Relaxed crystal structures

AgHg2AlSe4 (I-4), relaxed in r2SCAN+rVV10:
{"group": "I-4", "cell": {"a": 5.954, "c": 11.984}, "sites": [["Ag", "2a", 0, 0, 0], ["Hg", "2b", 0, 0, 0.5], ["Hg", "2c", 0, 0.5, 0.25], ["Al", "2d", 0, 0.5, 0.75], ["Se", "8g", 0.2266, 0.2671, 0.8682]]}
